Relaxed structures: P42/mnm ZnF2(100) on P-4m2 InGaSb2(112) [zincblende (110)]

4 cells of ZnF2(100) on 1 of InGaSb2(112), with [001] along [1-10]; the film is strained by +0.4% and −4.3% in the plane and +3.0% along its normal. The learned potential PET-MAD placed the film on the substrate, for up to three pairs of terminations. DFT then relaxed up to 6 Å on each side of the interface, with the rest of the substrate held and the rest of the film rigid, and the same atoms of each slab alone.

The interface (64 F, 10 Ga, 10 In, 20 Sb and 32 Zn atoms), relaxed in r2SCAN+rVV10:
136
Lattice="6.2857 0 0 0 8.9621 0 0 0 56" pbc="T T F"
Sb 1.496 8.559 7.492
Sb 1.278 4.318 7.642
In 2.678 1.993 8.334
Ga 2.702 6.405 8.398
Ga 0.04 4.2 10.016
Sb 4.767 6.367 10.021
In 0.081 8.692 9.967
Sb 4.758 2.045 10.177
Sb 1.571 4.149 12.229
Ga 3.143 1.987 12.307
In 3.143 6.468 12.307
Sb 1.571 8.787 12.384
Sb 4.714 1.944 14.47
In 0 4.263 14.547
Ga 0 8.745 14.547
Sb 4.714 6.583 14.624
Sb 1.571 8.702 16.71
In 3.143 2.059 16.787
Ga 3.143 6.54 16.787
Sb 1.571 4.378 16.865
Ga 0 4.336 19.027
Sb 4.714 6.498 18.95
In 0 8.817 19.027
Sb 4.714 2.174 19.105
Sb 1.571 4.294 21.19
Ga 3.143 2.132 21.268
In 3.143 6.613 21.268
Sb 1.571 8.932 21.345
Sb 4.672 2.063 23.47
In 6.277 4.355 23.498
Ga 6.271 8.882 23.481
Sb 4.738 6.697 23.578
Sb 1.625 8.814 25.589
Ga 3.159 6.669 25.73
In 3.101 2.213 25.825
Sb 1.584 4.543 25.797
In 5.978 8.736 27.547
Ga 6.018 4.442 27.67
Sb 4.427 6.493 28.049
Sb 4.741 2.192 28.071
F 0.274 4.388 29.58
F 0.125 8.677 29.754
F 3.011 4.283 29.871
F 2.989 8.732 29.853
Zn 4.57 3.222 30.52
Zn 4.617 7.766 30.506
Zn 1.542 3.388 30.718
Zn 1.561 7.806 30.773
F 6.266 2.345 31.376
F 6.241 6.767 31.415
F 3.026 2.267 31.495
F 3.087 6.759 31.512
F 4.693 0.083 32.095
F 4.694 4.515 32.093
F 1.492 0.069 32.296
F 1.498 4.556 32.285
Zn 3.106 1.031 33.036
Zn 6.217 1.09 33.017
Zn 3.117 5.497 33.032
Zn 6.213 5.552 33.031
F 1.51 2.026 33.913
F 4.662 2.017 33.888
F 1.52 6.5 33.917
F 4.66 6.48 33.905
F 3.1 4.237 34.547
F 3.102 8.727 34.549
F 6.213 8.733 34.544
F 6.216 4.249 34.55
Zn 1.515 3.303 35.436
Zn 4.658 3.303 35.436
Zn 1.515 7.784 35.436
Zn 4.658 7.784 35.436
F 3.087 2.428 36.389
F 6.229 2.428 36.389
F 3.087 6.909 36.389
F 6.229 6.909 36.389
F 1.516 0.19 36.891
F 4.659 0.19 36.891
F 1.516 4.671 36.891
F 4.659 4.671 36.891
Zn 3.088 1.062 37.847
Zn 6.231 1.062 37.847
Zn 3.088 5.543 37.847
Zn 6.231 5.543 37.847
F 1.517 1.936 38.801
F 4.659 1.936 38.801
F 1.517 6.417 38.801
F 4.659 6.417 38.801
F 3.087 4.174 39.303
F 6.23 4.174 39.303
F 3.087 8.655 39.303
F 6.23 8.655 39.303
Zn 1.515 3.303 40.258
Zn 4.658 3.303 40.258
Zn 1.515 7.784 40.258
Zn 4.658 7.784 40.258
F 3.087 2.428 41.212
F 6.229 2.428 41.212
F 3.087 6.909 41.212
F 6.229 6.909 41.212
F 1.516 0.19 41.713
F 4.659 0.19 41.713
F 1.516 4.671 41.713
F 4.659 4.671 41.713
Zn 3.088 1.062 42.669
Zn 6.231 1.062 42.669
Zn 3.088 5.543 42.669
Zn 6.231 5.543 42.669
F 1.516 1.992 43.568
F 4.659 1.992 43.568
F 1.516 6.473 43.568
F 4.659 6.473 43.568
F 3.089 4.238 44.19
F 6.232 4.238 44.19
F 3.089 8.719 44.19
F 6.232 8.719 44.19
Zn 1.517 3.294 45.083
Zn 4.66 3.294 45.083
Zn 1.517 7.775 45.083
Zn 4.66 7.775 45.083
F 3.089 2.308 45.937
F 6.232 2.308 45.937
F 3.089 6.789 45.937
F 6.232 6.789 45.937
F 1.515 0.021 46.667
F 4.658 0.021 46.667
F 1.515 4.502 46.667
F 4.658 4.502 46.667
Zn 3.088 1.1 47.519
Zn 6.231 1.1 47.519
Zn 3.088 5.581 47.519
Zn 6.231 5.581 47.519
F 1.516 1.714 48.471
F 4.659 1.714 48.471
F 1.516 6.195 48.471
F 4.659 6.195 48.471

The strained slab of P42/mnm ZnF2(100) alone (64 F and 32 Zn atoms), relaxed in r2SCAN+rVV10:
96
Lattice="6.2857 0 0 0 8.9621 0 0 0 32" pbc="T T F"
F 3.086 3.962 6.6
F 6.228 3.963 6.599
F 3.086 8.444 6.599
F 6.228 8.443 6.599
Zn 1.514 3.352 7.55
Zn 4.657 3.352 7.55
Zn 1.514 7.833 7.55
Zn 4.657 7.833 7.55
F 3.085 2.251 8.383
F 6.228 2.251 8.384
F 3.085 6.731 8.384
F 6.228 6.732 8.383
F 1.513 0.065 9.13
F 4.656 0.065 9.13
F 1.514 4.546 9.13
F 4.656 4.546 9.13
Zn 3.085 1.062 9.976
Zn 6.228 1.062 9.976
Zn 3.085 5.543 9.976
Zn 6.228 5.543 9.976
F 1.513 2.007 10.865
F 4.656 2.007 10.865
F 1.513 6.488 10.865
F 4.656 6.488 10.865
F 3.085 4.244 11.489
F 6.228 4.244 11.488
F 3.085 8.725 11.488
F 6.228 8.725 11.489
Zn 1.513 3.308 12.383
Zn 4.656 3.308 12.383
Zn 1.513 7.789 12.383
Zn 4.656 7.789 12.383
F 3.084 2.433 13.337
F 6.227 2.433 13.337
F 3.084 6.914 13.337
F 6.227 6.914 13.337
F 1.514 0.195 13.838
F 4.657 0.195 13.838
F 1.514 4.676 13.838
F 4.657 4.676 13.838
Zn 3.086 1.067 14.794
Zn 6.228 1.067 14.794
Zn 3.086 5.548 14.794
Zn 6.228 5.548 14.794
F 1.514 1.941 15.748
F 4.657 1.941 15.748
F 1.514 6.422 15.748
F 4.657 6.422 15.748
F 3.085 4.179 16.25
F 6.228 4.179 16.25
F 3.085 8.66 16.25
F 6.228 8.66 16.25
Zn 1.513 3.308 17.205
Zn 4.656 3.308 17.205
Zn 1.513 7.789 17.205
Zn 4.656 7.789 17.205
F 3.084 2.433 18.159
F 6.227 2.433 18.159
F 3.084 6.914 18.159
F 6.227 6.914 18.159
F 1.514 0.195 18.661
F 4.657 0.195 18.661
F 1.514 4.676 18.661
F 4.657 4.676 18.661
Zn 3.086 1.067 19.616
Zn 6.228 1.067 19.616
Zn 3.086 5.548 19.616
Zn 6.228 5.548 19.616
F 1.514 1.997 20.515
F 4.657 1.997 20.515
F 1.514 6.478 20.515
F 4.657 6.478 20.515
F 3.087 4.243 21.137
F 6.23 4.243 21.137
F 3.087 8.724 21.137
F 6.23 8.724 21.137
Zn 1.515 3.299 22.03
Zn 4.658 3.299 22.03
Zn 1.515 7.78 22.03
Zn 4.658 7.78 22.03
F 3.087 2.313 22.884
F 6.229 2.313 22.884
F 3.087 6.794 22.884
F 6.229 6.794 22.884
F 1.513 0.026 23.615
F 4.655 0.026 23.615
F 1.513 4.507 23.615
F 4.655 4.507 23.615
Zn 3.086 1.105 24.466
Zn 6.228 1.105 24.466
Zn 3.086 5.586 24.466
Zn 6.228 5.586 24.466
F 1.514 1.719 25.419
F 4.656 1.719 25.419
F 1.514 6.2 25.419
F 4.656 6.2 25.419
